Relaxed structures: Au3Al2

In Au3Al2, one Au atom in 24 (next to 6 Al and 4 Au) was replaced by Cu, Ag or In. All runs used one cell of 40 atoms, in which the atoms and the lattice relaxed.

Au3Al2 (Pnma), relaxed in r2SCAN:
{"group": "Pnma", "cell": {"a": 12.038, "b": 3.672, "c": 8.002}, "sites": [["Al", "4c", 0.012, 0.75, 0.3537], ["Al", "4c", 0.2356, 0.25, 0.129], ["Au", "4c", 0.0211, 0.25, 0.1267], ["Au", "4c", 0.1567, 0.25, 0.4425], ["Au", "4c", 0.1723, 0.25, 0.8175]]}

Au3Al2 (Pnma), relaxed in PBEsol:
{"group": "Pnma", "cell": {"a": 11.82, "b": 3.693, "c": 7.977}, "sites": [["Al", "4c", 0.0146, 0.25, 0.3537], ["Al", "4c", 0.235, 0.75, 0.1306], ["Au", "4c", 0.0164, 0.75, 0.127], ["Au", "4c", 0.1587, 0.75, 0.444], ["Au", "4c", 0.1725, 0.75, 0.8188]]}

Au3Al2 (Pnma), relaxed in HSE06:
{"group": "Pnma", "cell": {"a": 12.208, "b": 3.612, "c": 8.007}, "sites": [["Al", "4c", 0.01, 0.75, 0.3551], ["Al", "4c", 0.2356, 0.25, 0.129], ["Au", "4c", 0.0232, 0.25, 0.1265], ["Au", "4c", 0.157, 0.25, 0.441], ["Au", "4c", 0.1703, 0.25, 0.8192]]}

Cu substituting for Au (next to 6 Al and 4 Au) in Au3Al2 (Pnma), 1 in 24, relaxed in r2SCAN:
40
Lattice="0 7.3316 0 -0.0068 -3.6658 -7.9928 -11.9702 0 -0.0105" pbc="T T T"
Au -4.112 -2.749 -7.531
Au -4.123 0.916 -7.524
Au -11.748 -2.749 -7.021
Al -9.217 -2.749 -6.985
Al -9.128 0.916 -6.959
Au -11.699 0.916 -6.943
Al -5.87 -0.919 -6.815
Al -5.87 2.752 -6.815
Au -2.055 -0.901 -6.524
Au -2.055 2.734 -6.524
Au -8.119 -0.995 -5.444
Au -8.119 2.828 -5.444
Al -11.768 -0.992 -5.172
Al -11.768 2.825 -5.172
Au -5.785 0.916 -5.013
Al -3.179 0.916 -5.017
Au -5.733 4.582 -5.003
Al -3.157 4.582 -5.035
Au -10.113 0.916 -4.461
Cu -10.025 4.582 -4.503
Au -1.862 -0.931 -3.541
Au -1.862 2.764 -3.541
Al -8.841 -0.942 -2.984
Au -6.251 -0.912 -2.984
Au -6.251 2.745 -2.984
Al -8.841 2.774 -2.984
Al -0.039 4.582 -2.928
Al -0.168 0.916 -2.794
Au -3.917 0.916 -2.534
Au -3.925 4.582 -2.538
Au -9.912 0.916 -1.488
Au -9.886 4.582 -1.509
Al -6.136 0.916 -1.168
Al -6.139 4.582 -1.168
Al -2.816 2.755 -1.026
Au -0.247 2.812 -1.02
Al -2.816 6.41 -1.026
Au -0.247 6.352 -1.02
Au -7.871 2.744 -0.463
Au -7.871 6.42 -0.463

Cu substituting for Au (next to 6 Al and 4 Au) in Au3Al2 (Pnma), 1 in 24, relaxed in PBEsol:
40
Lattice="0 7.372 0 -0.012 -3.686 -7.9701 -11.7495 0 -0.0185" pbc="T T T"
Au -4.008 -2.765 -7.522
Au -4.042 0.922 -7.521
Au -11.643 -2.764 -7.048
Al -9.111 -2.764 -6.945
Au -11.519 0.921 -6.915
Al -8.95 0.921 -6.934
Al -5.737 -0.929 -6.8
Al -5.737 2.772 -6.8
Au -2.028 -0.885 -6.51
Au -2.028 2.728 -6.51
Au -7.981 -1.011 -5.429
Au -7.981 2.854 -5.429
Al -11.507 -1.021 -5.179
Al -11.507 2.864 -5.179
Au -5.776 0.921 -5.012
Al -3.166 0.922 -5.01
Au -5.677 4.607 -4.992
Al -3.1 4.607 -5.036
Au -9.911 0.921 -4.446
Cu -9.801 4.608 -4.444
Au -1.846 -0.937 -3.55
Au -1.846 2.78 -3.55
Al -8.66 -0.936 -2.966
Au -6.073 -0.913 -2.975
Al -8.66 2.779 -2.966
Au -6.073 2.756 -2.975
Al -0.063 4.607 -2.929
Al -0.201 0.921 -2.786
Au -3.831 0.921 -2.529
Au -3.855 4.607 -2.544
Au -9.737 0.921 -1.481
Au -9.684 4.607 -1.5
Al -6.042 0.921 -1.164
Al -6.071 4.608 -1.168
Al -2.751 2.777 -1.036
Au -0.188 2.844 -1.028
Al -2.751 6.438 -1.036
Au -0.188 6.371 -1.028
Au -7.751 2.742 -0.45
Au -7.751 6.473 -0.45

Cu substituting for Au (next to 6 Al and 4 Au) in Au3Al2 (Pnma), 1 in 24, relaxed in HSE06:
40
Lattice="0 7.3044 0 -0.0081 -3.6522 -8.0102 -11.9978 0 -0.0126" pbc="T T T"
Au -4.113 -2.739 -7.544
Au -4.126 0.913 -7.538
Au -11.794 -2.739 -7.044
Al -9.249 -2.739 -7.004
Au -11.735 0.913 -6.958
Al -9.151 0.913 -6.972
Al -5.885 -0.916 -6.842
Al -5.885 2.742 -6.842
Au -2.058 -0.894 -6.543
Au -2.058 2.72 -6.543
Au -8.124 -0.992 -5.454
Au -8.124 2.819 -5.454
Al -11.807 -0.986 -5.184
Al -11.807 2.812 -5.184
Au -5.819 0.913 -5.028
Al -3.2 0.913 -5.027
Au -5.757 4.565 -5.019
Al -3.17 4.565 -5.045
Au -10.126 0.913 -4.478
Cu -10.043 4.565 -4.512
Au -1.877 -0.928 -3.544
Au -1.877 2.755 -3.544
Al -8.851 -0.934 -2.99
Au -6.249 -0.91 -2.991
Au -6.249 2.736 -2.991
Al -8.851 2.76 -2.99
Al -0.04 4.565 -2.931
Al -0.166 0.913 -2.811
Au -3.944 4.565 -2.55
Au -3.935 0.913 -2.544
Au -9.946 0.913 -1.489
Au -9.911 4.565 -1.5
Al -6.146 0.913 -1.163
Al -6.15 4.565 -1.163
Al -2.815 2.744 -1.028
Au -0.236 2.803 -1.024
Au -0.236 6.328 -1.024
Al -2.815 6.387 -1.028
Au -7.897 2.731 -0.471
Au -7.897 6.399 -0.471

Ag substituting for Au (next to 6 Al and 4 Au) in Au3Al2 (Pnma), 1 in 24, relaxed in r2SCAN:
40
Lattice="0 7.2547 0 -0.0053 -3.6274 -8.0104 -12.1772 0 -0.0081" pbc="T T T"
Au -4.202 -2.721 -7.552
Au -4.188 0.907 -7.556
Al -9.25 -2.721 -6.995
Au -11.915 0.907 -7.045
Al -9.349 0.907 -7.003
Au -11.821 -2.721 -6.941
Al -5.97 -0.902 -6.843
Al -5.97 2.716 -6.843
Au -2.101 -0.917 -6.56
Au -2.101 2.731 -6.56
Au -8.191 -0.89 -5.459
Au -8.191 2.704 -5.459
Al -12.079 -0.886 -5.189
Al -12.079 2.699 -5.189
Au -5.797 0.907 -5.023
Al -3.214 0.907 -5.048
Au -5.822 4.534 -5.022
Al -3.239 4.534 -5.046
Au -10.285 0.907 -4.485
Ag -10.235 4.534 -4.481
Au -1.911 -0.909 -3.54
Au -1.911 2.722 -3.54
Al -8.941 -0.866 -2.961
Au -6.365 -0.901 -2.996
Al -8.941 2.68 -2.961
Au -6.365 2.715 -2.996
Al -0.125 0.907 -2.854
Al -0.149 4.534 -2.792
Au -4.006 0.907 -2.554
Au -4.001 4.534 -2.558
Au -10.088 4.534 -1.535
Au -10.096 0.907 -1.445
Al -6.224 0.907 -1.168
Al -6.203 4.534 -1.178
Al -2.875 2.718 -1.038
Au -0.299 2.667 -0.993
Al -2.875 6.35 -1.038
Au -0.299 6.401 -0.993
Au -7.989 2.742 -0.466
Au -7.989 6.327 -0.466

Ag substituting for Au (next to 6 Al and 4 Au) in Au3Al2 (Pnma), 1 in 24, relaxed in PBEsol:
40
Lattice="0 7.3506 0 -0.0041 -3.6753 -7.9933 -11.8581 0 -0.0063" pbc="T T T"
Au -4.067 -2.756 -7.55
Au -4.045 0.919 -7.552
Al -9.016 -2.756 -6.961
Au -11.699 0.919 -7.016
Al -9.13 0.919 -6.978
Au -11.585 -2.756 -6.915
Al -5.769 -0.914 -6.828
Al -5.769 2.751 -6.828
Au -2.054 -0.941 -6.551
Au -2.054 2.778 -6.551
Au -7.988 -0.897 -5.446
Au -7.988 2.734 -5.446
Al -11.712 -0.895 -5.173
Al -11.712 2.733 -5.173
Al -3.129 0.919 -5.051
Au -5.715 0.919 -5.016
Au -5.764 4.594 -5.018
Al -3.179 4.594 -5.043
Au -9.986 0.919 -4.453
Ag -9.944 4.594 -4.454
Au -1.886 -0.923 -3.55
Au -1.886 2.761 -3.55
Au -6.117 -0.915 -2.985
Au -6.117 2.753 -2.985
Al -8.694 -0.886 -2.948
Al -8.694 2.723 -2.948
Al -0.167 0.919 -2.841
Al -0.189 4.594 -2.786
Au -3.887 0.919 -2.556
Au -3.882 4.594 -2.552
Au -9.816 4.594 -1.521
Au -9.814 0.919 -1.436
Al -6.105 0.919 -1.168
Al -6.083 4.594 -1.175
Au -0.206 2.709 -0.994
Al -2.785 2.751 -1.047
Al -2.785 6.437 -1.047
Au -0.206 6.479 -0.994
Au -7.808 2.778 -0.451
Au -7.808 6.41 -0.451

Ag substituting for Au (next to 6 Al and 4 Au) in Au3Al2 (Pnma), 1 in 24, relaxed in HSE06:
40
Lattice="0 7.1713 0 -0.0031 -3.5857 -8.0281 -12.2772 0 -0.0046" pbc="T T T"
Au -4.231 -2.689 -7.556
Au -4.213 0.896 -7.562
Au -12.019 0.896 -7.06
Au -11.91 -2.689 -6.952
Al -9.327 -2.689 -7.006
Al -9.441 0.896 -7.018
Al -6.032 -0.89 -6.867
Al -6.032 2.683 -6.867
Au -2.102 -0.913 -6.581
Au -2.102 2.705 -6.581
Au -8.237 -0.87 -5.464
Au -8.237 2.662 -5.464
Al -12.192 -0.876 -5.188
Al -12.192 2.669 -5.188
Al -3.239 0.896 -5.056
Al -3.279 4.482 -5.051
Au -5.829 0.896 -5.033
Au -5.874 4.482 -5.032
Au -10.361 0.896 -4.504
Ag -10.312 4.482 -4.494
Au -1.931 -0.899 -3.538
Au -1.931 2.692 -3.538
Al -9.008 -0.859 -2.969
Au -6.422 -0.887 -3.001
Al -9.008 2.652 -2.969
Au -6.422 2.68 -3.001
Al -0.105 0.896 -2.877
Al -0.137 4.482 -2.801
Au -4.054 0.896 -2.565
Au -4.047 4.482 -2.567
Au -10.19 4.482 -1.519
Au -10.188 0.896 -1.436
Al -6.262 0.896 -1.157
Al -6.237 4.482 -1.173
Au -0.304 2.625 -0.997
Al -2.89 2.686 -1.037
Al -2.89 6.278 -1.037
Au -0.304 6.339 -0.997
Au -8.06 2.715 -0.477
Au -8.06 6.249 -0.477

In substituting for Au (next to 6 Al and 4 Au) in Au3Al2 (Pnma), 1 in 24, relaxed in r2SCAN:
40
Lattice="0 7.217 0 -0.0298 -3.6085 -8.049 -12.3311 0 -0.0458" pbc="T T T"
Au -4.321 -2.706 -7.616
Au -4.276 0.902 -7.609
Au -12.082 0.902 -7.319
Al -9.272 -2.706 -7.147
Al -9.533 0.902 -7.064
Au -11.885 -2.706 -6.873
Al -6.082 -0.891 -6.89
Al -6.082 2.695 -6.89
Au -2.189 -0.92 -6.62
Au -2.189 2.724 -6.62
Au -8.304 -0.899 -5.485
Au -8.304 2.704 -5.485
Al -12.341 -0.713 -5.338
Al -12.341 2.517 -5.338
Au -5.843 0.902 -5.076
Al -3.267 0.902 -5.08
Au -5.89 4.511 -5.068
Al -3.313 4.511 -5.102
Au -10.402 0.902 -4.538
In -10.36 4.511 -4.501
Au -1.927 -0.931 -3.573
Au -1.927 2.736 -3.573
Au -6.413 -0.883 -3.039
Al -0.122 0.902 -2.954
Au -6.413 2.687 -3.039
Al -8.945 -0.736 -2.946
Al -8.945 2.54 -2.946
Au -4.067 0.902 -2.595
Au -4.048 4.511 -2.612
Al -0.309 4.511 -2.471
Au -10.208 4.511 -1.642
Au -10.248 0.902 -1.461
Al -6.317 0.902 -1.186
Al -6.224 4.511 -1.221
Al -2.952 2.697 -1.069
Al -2.952 6.324 -1.069
Au -0.393 2.443 -0.94
Au -0.393 6.578 -0.94
Au -8.069 2.805 -0.479
Au -8.069 6.216 -0.479

In substituting for Au (next to 6 Al and 4 Au) in Au3Al2 (Pnma), 1 in 24, relaxed in PBEsol:
40
Lattice="0 7.1801 0 -0.0365 -3.59 -8.0853 -12.1174 0 -0.057" pbc="T T T"
Au -4.238 -2.693 -7.668
Au -4.167 0.898 -7.65
Au -11.974 0.898 -7.352
Al -9.146 -2.693 -7.166
Al -9.425 0.898 -7.078
Au -11.744 -2.693 -6.895
Al -5.97 -0.877 -6.943
Al -5.97 2.672 -6.943
Au -2.142 -0.938 -6.674
Au -2.142 2.733 -6.674
Au -8.171 -0.896 -5.507
Au -8.171 2.691 -5.507
Al -12.108 -0.698 -5.354
Al -12.108 2.493 -5.354
Au -5.813 0.898 -5.105
Al -3.233 0.898 -5.132
Au -5.867 4.488 -5.121
Al -3.294 4.488 -5.141
Au -10.192 0.898 -4.532
In -10.191 4.488 -4.504
Au -1.925 -0.915 -3.613
Au -1.925 2.71 -3.613
Au -6.23 -0.893 -3.057
Au -6.23 2.688 -3.057
Al -8.753 -0.746 -2.956
Al -0.137 0.898 -2.963
Al -8.753 2.541 -2.956
Au -3.993 0.898 -2.628
Au -3.965 4.488 -2.638
Al -0.347 4.488 -2.509
Au -10.053 4.488 -1.633
Au -10.042 0.898 -1.468
Al -6.237 0.898 -1.2
Al -6.121 4.488 -1.215
Al -2.874 2.678 -1.09
Al -2.874 6.298 -1.09
Au -0.313 2.437 -0.954
Au -0.313 6.538 -0.954
Au -7.962 2.799 -0.476
Au -7.962 6.176 -0.476

In substituting for Au (next to 6 Al and 4 Au) in Au3Al2 (Pnma), 1 in 24, relaxed in HSE06:
40
Lattice="0 7.1221 0 -0.0302 -3.561 -8.1092 -12.3667 0 -0.0466" pbc="T T T"
Au -4.329 -2.671 -7.666
Au -4.271 0.89 -7.652
Au -12.156 0.89 -7.344
Al -9.307 -2.671 -7.199
Al -9.596 0.89 -7.126
Al -6.117 -0.872 -6.964
Al -6.117 2.653 -6.964
Au -11.933 -2.671 -6.914
Au -2.181 -0.919 -6.683
Au -2.181 2.7 -6.683
Au -8.323 -0.878 -5.524
Au -8.323 2.659 -5.524
Al -0.033 -0.714 -5.298
Al -0.033 2.494 -5.298
Au -5.883 0.89 -5.112
Al -3.301 0.89 -5.122
Au -5.932 4.451 -5.127
Al -3.344 4.451 -5.136
Au -10.435 0.89 -4.587
In -10.38 4.451 -4.533
Au -1.95 -0.899 -3.59
Au -1.95 2.679 -3.59
Au -6.411 -0.884 -3.063
Au -6.411 2.664 -3.063
Al -8.945 -0.717 -2.976
Al -0.094 0.89 -2.968
Al -8.945 2.498 -2.976
Au -4.088 0.89 -2.618
Au -4.06 4.451 -2.643
Al -0.319 4.451 -2.533
Au -10.267 4.451 -1.643
Au -10.263 0.89 -1.461
Al -6.326 0.89 -1.191
Al -6.215 4.451 -1.211
Al -2.933 2.663 -1.073
Al -2.933 6.24 -1.073
Au -0.356 2.419 -0.948
Au -0.356 6.483 -0.948
Au -8.104 2.782 -0.5
Au -8.104 6.12 -0.5
